Relaxed structures: P21/c Bi2O3(010) on C2/c Nb2O5(100)

2 cells of Bi2O3(010) on 3 of Nb2O5(100), with [101] along [011]; the film is strained by +3.2% and −2.7% in the plane and −1.0% along its normal. The learned potential PET-MAD placed the film on the substrate, for up to three pairs of terminations. DFT then relaxed up to 6 Å on each side of the interface, with the rest of the substrate held and the rest of the film rigid, and the same atoms of each slab alone.

The interface (40 Bi, 36 Nb and 150 O atoms), relaxed in r2SCAN+rVV10:
226
Lattice="4.868 5.5447 0 -9.7361 5.5447 0 0 0 51.84" pbc="T T F"
O -0.14 2.349 6.793
O -4.726 5.122 6.797
O 0.142 5.122 6.797
O -5.008 7.894 6.793
O -0.14 7.894 6.793
O -4.726 10.666 6.797
Nb -1.086 0.767 7.595
O -2.537 2.125 7.579
Nb -3.791 3.539 7.594
Nb 1.077 3.539 7.594
O -7.199 4.896 7.576
O -2.331 4.896 7.576
O 2.537 4.896 7.576
Nb -5.954 6.312 7.595
Nb -1.086 6.312 7.595
O -7.405 7.67 7.579
O -2.537 7.67 7.579
Nb -3.791 9.084 7.594
O -0.515 0.87 9.385
O -4.355 3.641 9.386
O 0.513 3.641 9.386
O -5.383 6.415 9.385
O -0.515 6.415 9.385
O -4.355 9.186 9.386
O -2.154 2.777 10.722
O -7.583 5.55 10.722
O -2.716 5.55 10.722
O 2.153 5.55 10.722
O -7.022 8.322 10.722
O -2.154 8.322 10.722
Nb -1.183 1.32 11.123
Nb -3.684 4.093 11.123
Nb 1.184 4.093 11.123
Nb -6.051 6.865 11.123
Nb -1.183 6.865 11.123
Nb -3.684 9.637 11.123
O 0.352 2.2 11.929
O -5.22 4.972 11.929
O -0.352 4.972 11.929
O -4.516 7.744 11.929
O 0.352 7.744 11.929
O -5.22 10.517 11.929
O -2.786 3.915 13.021
O 2.082 3.915 13.021
O -6.95 6.687 13.021
O -2.082 6.687 13.021
O 2.786 6.687 13.021
O -2.786 9.459 13.021
Nb 1.259 2.033 13.836
Nb -6.127 4.805 13.836
Nb -1.259 4.805 13.836
Nb 3.609 4.805 13.836
Nb -3.609 7.578 13.836
Nb 1.259 7.578 13.836
O 0.276 0.571 14.218
O -5.144 3.344 14.218
O -0.276 3.344 14.218
O -4.592 6.116 14.218
O 0.276 6.116 14.218
O -5.144 8.888 14.218
O -2.92 2.5 15.558
O 1.948 2.5 15.558
O -6.816 5.272 15.558
O -1.948 5.272 15.558
O 2.92 5.272 15.558
O -2.92 8.045 15.558
O -0.276 1.657 16.897
O -4.592 4.429 16.897
O 0.276 4.429 16.897
O -5.144 7.201 16.897
O -0.276 7.201 16.897
O -4.592 9.974 16.897
Nb -3.609 2.967 17.279
Nb 1.259 2.967 17.279
Nb -6.127 5.739 17.279
Nb -1.259 5.739 17.279
Nb 3.609 5.739 17.279
Nb -3.609 8.512 17.279
O -2.082 3.858 18.095
O 2.786 3.858 18.095
O -7.654 6.63 18.095
O -2.786 6.63 18.095
O 2.082 6.63 18.095
O -2.082 9.403 18.095
O -4.503 2.797 19.189
O 0.341 2.771 19.184
O -5.218 5.574 19.193
O -0.34 5.58 19.167
O 4.518 5.582 19.219
O -4.511 8.353 19.208
Nb -1.234 3.673 19.915
Nb -6.07 3.707 19.959
Nb 1.167 6.458 19.98
Nb -6.031 9.253 19.991
Nb -8.569 6.492 20.109
Nb -3.726 6.483 20.108
O -2.152 2.208 20.439
O -7.559 5.003 20.406
O -2.692 4.987 20.406
O 2.155 5.014 20.375
O -7.026 7.806 20.386
O -2.142 7.779 20.384
O -0.337 4.166 21.548
O -5.301 4.133 21.7
O -4.388 6.927 21.753
O 0.51 6.862 21.77
O -5.43 9.769 21.767
O 0.703 1.269 21.886
O -2.335 5.79 23.004
Nb -1.179 4.295 23.185
O -2.622 8.669 23.299
O -2.758 3.08 23.381
Nb -5.977 4.181 23.428
O 2.234 3.1 23.518
Nb 3.756 4.281 23.545
Nb 1.058 7.069 23.532
O -7.114 5.759 23.722
Nb 1.206 1.513 23.822
Nb -3.668 6.912 23.766
O -0.384 2.643 23.947
O 2.456 5.83 23.864
O -0.094 5.359 24.29
O -4.701 5.424 24.371
O -0.256 8.208 24.395
O -5.061 8.374 24.385
O -4.758 10.997 24.473
O -2.895 7.077 25.46
O 1.287 2.014 25.903
Bi -3.315 9.382 26.068
Bi -0.375 3.464 26.239
O -6.754 5.167 27.125
Bi -4.433 6.141 27.129
O 0.689 4.993 27.32
Bi 2.841 6.106 27.292
O -2.223 4.859 27.425
O -4.737 10.458 27.405
Bi -0.716 6.511 27.885
Bi -7.909 6.73 27.911
O -3.35 8.087 27.916
O -5.933 7.652 27.963
O -0.843 2.3 28.064
O 1.314 7.551 28.106
Bi -2.625 3.691 29.134
O -4.359 5.079 29.144
Bi -4.934 9.219 29.126
O 2.943 5.092 29.15
O -0.631 5.488 29.804
O -7.937 5.235 29.924
Bi -6.248 3.785 29.999
Bi 1.089 3.791 30.031
O 0.024 2.189 31.205
Bi -4.474 6.62 31.154
Bi 2.845 6.652 31.16
O -2.416 7.715 31.195
O -6.953 8.007 31.229
O 0.349 8.007 31.229
O -5.829 4.897 31.804
O 1.473 4.897 31.804
O -3.07 5.186 31.909
O 4.232 5.186 31.909
Bi -8.301 6.256 31.895
Bi -0.999 6.256 31.895
Bi -4.122 3.559 33.028
Bi -6.556 9.104 33.028
O -2.373 2.144 33.116
O -4.807 7.689 33.116
O 1.282 2.145 33.9
O -1.152 7.689 33.9
Bi -0.47 3.557 33.998
Bi -2.904 9.102 33.998
O -6.724 5.186 35.114
O 0.578 5.186 35.114
Bi -4.652 6.261 35.125
Bi 2.65 6.261 35.125
O -2.179 4.899 35.217
O -4.613 10.444 35.217
O -0.869 2.463 35.795
O -3.303 8.008 35.795
O -3.626 2.164 35.9
Bi -8.126 6.646 35.883
Bi -0.824 6.646 35.883
O -6.06 7.709 35.9
Bi -2.576 3.802 37.013
Bi -5.01 9.347 37.013
O -4.332 5.212 37.107
O 2.97 5.212 37.107
O -7.982 5.21 37.886
O -0.68 5.209 37.886
Bi -6.223 3.799 37.984
Bi 1.079 3.799 37.984
O 0.028 2.165 39.101
Bi -4.473 6.643 39.109
Bi 2.829 6.643 39.109
O -2.406 7.71 39.101
O -6.953 8.007 39.206
O 0.349 8.007 39.206
O -5.829 4.897 39.781
O 1.473 4.897 39.781
O -3.07 5.186 39.886
O 4.232 5.186 39.886
Bi -8.301 6.256 39.871
Bi -0.999 6.256 39.871
Bi -4.091 3.571 40.982
Bi -6.525 9.116 40.982
O -2.365 2.215 41.051
O -4.8 7.759 41.051
O 1.316 2.086 41.992
Bi -0.536 3.519 42.04
O -1.118 7.631 41.992
Bi -2.97 9.063 42.04
O -6.835 5.232 43.111
O 0.467 5.232 43.111
O -2.192 4.79 43.171
Bi -4.736 6.108 43.228
Bi 2.566 6.108 43.228
O -4.626 10.334 43.171
O -0.872 2.321 43.742
O -3.306 7.866 43.742
Bi -8.227 6.679 43.855
Bi -0.925 6.679 43.855
O -3.669 2.113 44.025
O -6.103 7.658 44.025
Bi -2.71 3.747 44.956
O -4.356 5.028 45.01
O 2.946 5.028 45.01
Bi -5.144 9.292 44.956

The strained slab of P21/c Bi2O3(010) alone (40 Bi and 60 O atoms), relaxed in r2SCAN+rVV10:
100
Lattice="4.868 5.5447 0 -9.7361 5.5447 0 0 0 33.6" pbc="T T F"
O 1.297 2.325 7.319
O -1.137 7.87 7.319
Bi -0.347 3.627 7.378
Bi -2.78 9.172 7.379
O -6.664 5.252 8.289
O 0.638 5.252 8.288
Bi -4.534 6.226 8.46
Bi 2.767 6.226 8.46
O -2.134 5.015 8.575
O -4.568 10.56 8.574
Bi -8.027 6.802 9.092
Bi -0.724 6.802 9.092
O -3.491 2.137 9.172
O -0.834 2.57 9.17
O -5.925 7.682 9.172
O -3.267 8.114 9.17
Bi -2.504 3.838 10.282
O -4.348 5.26 10.304
O 2.955 5.26 10.304
Bi -4.938 9.382 10.282
Bi -6.242 3.779 11.327
Bi 1.06 3.779 11.327
O -7.965 5.13 11.265
O -0.663 5.13 11.265
O 0.048 2.158 12.422
O -2.386 7.703 12.422
Bi -4.469 6.651 12.457
Bi 2.833 6.651 12.457
O -6.936 8.001 12.526
O 0.366 8.001 12.526
O -5.812 4.89 13.101
O 1.49 4.89 13.101
O -3.054 5.18 13.206
O 4.248 5.18 13.206
Bi -8.284 6.25 13.191
Bi -0.982 6.25 13.191
Bi -4.105 3.552 14.324
Bi -6.539 9.097 14.324
O -2.356 2.137 14.412
O -4.79 7.682 14.412
O 1.299 2.138 15.196
O -1.135 7.683 15.196
Bi -0.453 3.55 15.294
Bi -2.887 9.095 15.294
O -6.707 5.18 16.41
O 0.595 5.18 16.41
Bi -4.635 6.254 16.422
Bi 2.667 6.254 16.422
O -2.162 4.892 16.513
O -4.596 10.437 16.513
O -0.852 2.456 17.091
O -3.286 8.001 17.091
O -3.609 2.158 17.197
Bi -8.109 6.64 17.18
Bi -0.807 6.64 17.18
O -6.043 7.702 17.197
Bi -2.559 3.795 18.309
Bi -4.993 9.34 18.309
O -4.315 5.205 18.404
O 2.987 5.205 18.404
O -7.965 5.203 19.182
O -0.663 5.203 19.182
Bi -6.206 3.792 19.281
Bi 1.096 3.792 19.281
O 0.045 2.158 20.397
Bi -4.456 6.636 20.405
Bi 2.846 6.636 20.405
O -2.389 7.703 20.397
O -6.936 8.001 20.502
O 0.366 8.001 20.502
O -5.812 4.89 21.077
O 1.49 4.89 21.077
O -3.054 5.18 21.182
O 4.248 5.18 21.182
Bi -8.284 6.25 21.168
Bi -0.982 6.25 21.168
O -2.349 2.208 22.348
Bi -4.074 3.564 22.278
O -4.783 7.753 22.348
Bi -6.508 9.109 22.278
O 1.333 2.079 23.289
Bi -0.519 3.512 23.336
O -1.101 7.624 23.289
Bi -2.953 9.057 23.336
O -6.818 5.226 24.407
O 0.484 5.225 24.407
O -2.175 4.783 24.467
Bi -4.719 6.101 24.524
Bi 2.583 6.101 24.524
O -4.609 10.328 24.467
O -0.855 2.315 25.038
O -3.289 7.859 25.038
Bi -8.21 6.672 25.151
Bi -0.908 6.672 25.151
O -3.652 2.107 25.321
O -6.086 7.651 25.321
Bi -2.693 3.74 26.253
O -4.339 5.021 26.306
O 2.963 5.021 26.306
Bi -5.127 9.285 26.253
